Relaxed surfaces of FeMgPd2 (I4/mmm)

Miller indices refer to the conventional cell with roughly a = 4.1 Å, c = 7.0 Å. A slab's termination, or an adsorbate's site, needn't be the most stable one. Unless it was free, the lattice is the bulk crystal's, which may come from another functional.

A (112) slab (4 Fe, 4 Mg and 8 Pd atoms, net moment 14.5 μB), relaxed in r2SCAN:
16
Lattice="4.5188 0 0 0 5.8418 0 0 0 21.006" pbc="T T F"
Mg 0.419 2.921 6.889
Fe 0.42 0 7.18
Pd 2.682 1.434 7.328
Pd 2.682 4.408 7.328
Pd 0.458 1.485 9.3
Pd 0.458 4.357 9.3
Fe 2.741 2.921 9.426
Mg 2.729 0 9.492
Mg 0.645 2.921 11.514
Fe 0.633 0 11.58
Pd 2.915 1.436 11.706
Pd 2.915 4.406 11.706
Pd 0.691 1.487 13.678
Pd 0.691 4.355 13.678
Fe 2.954 2.921 13.826
Mg 2.954 0 14.117

A (112) slab with C added as an adsorbate (1 C, 8 Fe, 8 Mg and 16 Pd atoms, net moment 27.6 μB), relaxed in r2SCAN with the first 16 atoms held:
33
Lattice="4.5188 5.8418 0 -4.5188 5.8418 0 0 0 21.006" pbc="T T F"
Mg 0.419 2.921 5.639
Mg 0.419 8.763 5.639
Fe -4.099 5.842 5.93
Fe 0.42 5.842 5.93
Pd -1.836 4.408 6.078
Pd 2.682 4.408 6.078
Pd -1.836 7.275 6.078
Pd 2.682 7.275 6.078
Pd 0.458 1.485 8.05
Pd 0.458 4.357 8.05
Pd 0.458 7.327 8.05
Pd 0.458 10.198 8.05
Fe -1.778 2.921 8.176
Mg -1.79 5.842 8.242
Mg 2.729 5.842 8.242
Fe -1.778 8.763 8.176
Mg 0.632 2.921 10.257
Fe -3.91 5.832 10.307
Fe 0.609 5.851 10.307
Mg 0.613 8.763 10.285
Pd -1.639 4.388 10.433
Pd 2.88 7.296 10.433
Pd 2.888 4.43 10.476
Pd -1.63 7.253 10.477
Pd 0.613 1.447 12.404
Pd 0.613 4.395 12.404
Pd 0.483 7.333 12.516
Pd 0.482 10.192 12.517
Fe -1.518 2.921 12.58
Fe -1.773 8.763 12.571
Mg -1.713 5.761 12.896
Mg 2.806 5.923 12.895
C 1.541 8.762 13.452

A (112) slab with C added as an adsorbate (1 C, 8 Fe, 8 Mg and 16 Pd atoms, net moment 27.9 μB), relaxed in r2SCAN with the first 16 atoms held:
33
Lattice="4.5188 5.8418 0 -4.5188 5.8418 0 0 0 21.006" pbc="T T F"
Mg 0.419 2.921 5.639
Mg 0.419 8.763 5.639
Fe -4.099 5.842 5.93
Fe 0.42 5.842 5.93
Pd -1.836 4.408 6.078
Pd 2.682 4.408 6.078
Pd -1.836 7.275 6.078
Pd 2.682 7.275 6.078
Pd 0.458 1.485 8.05
Pd 0.458 4.357 8.05
Pd 0.458 7.327 8.05
Pd 0.458 10.198 8.05
Fe -1.778 2.921 8.176
Mg -1.79 5.842 8.242
Mg 2.729 5.842 8.242
Fe -1.778 8.763 8.176
Mg 0.634 8.763 10.245
Mg 0.638 2.921 10.339
Fe -3.9 5.753 10.252
Fe 0.619 5.931 10.252
Pd -1.599 4.402 10.48
Pd 2.887 4.405 10.475
Pd -1.631 7.279 10.475
Pd 2.92 7.282 10.48
Pd 0.676 1.096 12.416
Pd 0.676 4.746 12.416
Pd 0.672 7.426 12.425
Pd 0.672 10.099 12.425
Fe -1.319 2.921 12.656
Fe -1.851 8.763 12.653
Mg -1.581 5.845 12.941
Mg 2.938 5.839 12.941
C 0.676 2.921 13.059

A (112) slab with O added as an adsorbate (8 Fe, 8 Mg, 1 O and 16 Pd atoms, net moment 29.1 μB), relaxed in r2SCAN with the first 16 atoms held:
33
Lattice="4.5188 5.8418 0 -4.5188 5.8418 0 0 0 21.006" pbc="T T F"
Mg 0.419 2.921 5.639
Mg 0.419 8.763 5.639
Fe -4.099 5.842 5.93
Fe 0.42 5.842 5.93
Pd -1.836 4.408 6.078
Pd 2.682 4.408 6.078
Pd -1.836 7.275 6.078
Pd 2.682 7.275 6.078
Pd 0.458 1.485 8.05
Pd 0.458 4.357 8.05
Pd 0.458 7.327 8.05
Pd 0.458 10.198 8.05
Fe -1.778 2.921 8.176
Mg -1.79 5.842 8.242
Mg 2.729 5.842 8.242
Fe -1.778 8.763 8.176
Mg 0.699 2.917 10.245
Fe -3.818 5.83 10.316
Fe 0.696 5.859 10.32
Mg 0.719 8.759 10.269
Pd -1.536 7.297 10.434
Pd 2.967 7.272 10.441
Pd -1.512 4.449 10.491
Pd 2.995 4.373 10.453
Pd 0.76 1.472 12.394
Pd 0.829 4.322 12.389
Pd 0.826 10.216 12.405
Pd 0.955 7.327 12.451
Fe -1.412 2.928 12.55
Fe -1.466 8.725 12.675
Mg 3.096 5.816 12.819
Mg -1.453 5.803 13.014
O -0.773 7.46 13.74

A (112) slab (8 Fe, 8 Mg and 16 Pd atoms, net moment 28.8 μB), relaxed in r2SCAN with the first 16 atoms held:
32
Lattice="4.5188 5.8418 0 -4.5188 5.8418 0 0 0 21.006" pbc="T T F"
Mg 0.419 2.921 5.639
Mg 0.419 8.763 5.639
Fe -4.099 5.842 5.93
Fe 0.42 5.842 5.93
Pd -1.836 4.408 6.078
Pd 2.682 4.408 6.078
Pd -1.836 7.275 6.078
Pd 2.682 7.275 6.078
Pd 0.458 1.485 8.05
Pd 0.458 4.357 8.05
Pd 0.458 7.327 8.05
Pd 0.458 10.198 8.05
Fe -1.778 2.921 8.176
Mg -1.79 5.842 8.242
Mg 2.729 5.842 8.242
Fe -1.778 8.763 8.176
Mg 0.615 2.921 10.263
Fe -3.912 5.842 10.327
Fe 0.606 5.842 10.327
Mg 0.615 8.763 10.263
Pd -1.636 4.405 10.453
Pd 2.882 4.405 10.454
Pd -1.637 7.278 10.454
Pd 2.883 7.279 10.453
Pd 0.641 1.487 12.425
Pd 0.64 4.355 12.425
Pd 0.64 7.329 12.426
Pd 0.641 10.197 12.426
Fe -1.617 2.92 12.576
Fe -1.618 8.762 12.577
Mg -1.617 5.841 12.865
Mg 2.902 5.842 12.863
